Relaxed structures: R-3c LaAlO3(01-12) on Fm-3m MgSe(100)

1 cell of LaAlO3(01-12) on 2 of MgSe(100), with [2-1-10] along [001]; the film is strained by +2.1% and +1.9% in the plane and −1.2% along its normal. The learned potential PET-MAD placed the film on the substrate, for up to three pairs of terminations. DFT then relaxed up to 6 Å on each side of the interface, with the rest of the substrate held and the rest of the film rigid, and the same atoms of each slab alone.

The interface (10 Al, 10 La, 14 Mg, 30 O and 14 Se atoms), relaxed in r2SCAN+rVV10:
78
Lattice="3.8544 3.8544 0 -3.8544 3.8544 0 0 0 51.2" pbc="T T F"
Se -1.921 5.774 6.72
Se 1.934 5.774 6.72
Mg -3.849 3.851 6.933
Mg 0.005 3.851 6.933
Mg -1.926 1.928 9.457
Mg 1.928 1.928 9.457
Se -0.002 3.852 9.563
Se -0.002 7.706 9.563
Mg 0 0 12.251
Se -1.927 1.927 12.251
Se 1.927 1.927 12.251
Mg 0 3.854 12.251
Se 0 0 14.977
Mg -1.927 1.927 14.977
Mg 1.927 1.927 14.977
Se 0 3.854 14.977
Mg 0 0 17.702
Se -1.927 1.927 17.702
Se 1.927 1.927 17.702
Mg 0 3.854 17.702
Mg 1.935 1.934 20.369
Se -0.003 3.851 20.377
Se -3.847 3.861 20.457
Mg 1.923 5.777 20.528
Mg -0.006 3.847 22.891
Se 1.958 1.958 23.151
Se 1.919 5.77 23.334
Mg -3.755 3.951 23.794
O -0.004 7.693 25.746
La -1.655 6.043 26.109
O 0.267 2.174 27.549
Al -3.638 4.07 27.553
O -1.677 4.099 27.561
O 2.051 4 27.796
O 0.134 5.903 27.812
Al 0.163 4.008 27.874
La -1.754 2.083 29.438
O 0.289 0.318 29.486
O 0.036 3.874 29.626
La -1.751 5.941 29.607
O 2.103 3.936 31.301
O 0.274 5.963 31.267
Al 0.173 0.176 31.403
Al 0.169 4.026 31.444
O -1.757 4.133 31.536
O 0.065 2.098 31.556
La -1.766 2.095 33.285
La 2.103 2.107 33.285
O -3.808 3.885 33.287
O 0.287 4.174 33.284
O 0.273 2.106 35.016
O -1.763 3.928 35.035
Al 0.164 0.179 35.152
Al 0.164 4.033 35.153
O 2.09 4.141 35.27
O 0.058 5.96 35.291
O 0.28 0.327 37.019
La -1.759 2.115 37.02
La 2.081 2.103 37.019
O 0.039 3.892 37.021
O 0.266 5.968 38.75
O 2.084 3.935 38.77
Al 0.157 0.186 38.887
Al 0.157 4.041 38.887
O 0.051 2.112 39.025
O -1.772 4.148 39.004
La 2.076 2.131 40.708
O 0.306 4.202 40.68
O 0.029 0.04 40.819
La -1.768 2.143 40.858
Al 0.177 4.074 42.431
O 0.207 2.179 42.491
O -1.709 4.068 42.505
Al 0.045 0.09 42.744
O 1.998 3.964 42.767
O 0.032 5.893 42.77
La 1.859 1.893 44.238
O 0.371 0.415 44.502

The strained slab of R-3c LaAlO3(01-12) alone (10 Al, 10 La and 30 O atoms), relaxed in r2SCAN+rVV10:
50
Lattice="3.8544 3.8544 0 -3.8544 3.8544 0 0 0 32" pbc="T T F"
O -0.062 7.625 6.641
La -1.57 6.124 6.918
O 0.296 2.186 8.357
Al -3.596 4.106 8.395
O -1.661 4.119 8.373
Al 0.163 4.003 8.72
O 2.049 4.006 8.656
O 0.14 5.896 8.674
O 0.308 0.333 10.324
La -1.754 2.079 10.293
La -1.741 5.947 10.44
O 0.025 3.856 10.471
O 2.107 3.941 12.138
O 0.276 5.965 12.104
Al 0.18 0.18 12.246
Al 0.168 4.021 12.287
O 0.068 2.096 12.401
O -1.754 4.132 12.381
La -1.764 2.094 14.129
La 2.106 2.106 14.13
O -3.806 3.884 14.131
O 0.29 4.173 14.129
O 0.276 2.105 15.86
O -1.76 3.926 15.88
Al 0.167 0.178 15.997
Al 0.167 4.032 15.997
O 2.093 4.139 16.115
O 0.061 5.958 16.135
O 0.282 0.326 17.863
La -1.756 2.113 17.864
La 2.083 2.101 17.863
O 0.041 3.891 17.865
O 2.087 3.934 19.614
O 0.269 5.966 19.595
Al 0.159 0.185 19.732
Al 0.16 4.039 19.731
O -1.769 4.147 19.849
O 0.053 2.111 19.869
O 0.309 4.201 21.525
La 2.079 2.13 21.552
O 0.032 0.038 21.664
La -1.765 2.142 21.702
O 0.21 2.178 23.336
O -1.707 4.067 23.35
Al 0.18 4.073 23.276
Al 0.048 0.089 23.589
O 2.001 3.963 23.612
O 0.034 5.892 23.615
La 1.861 1.892 25.082
O 0.374 0.414 25.347
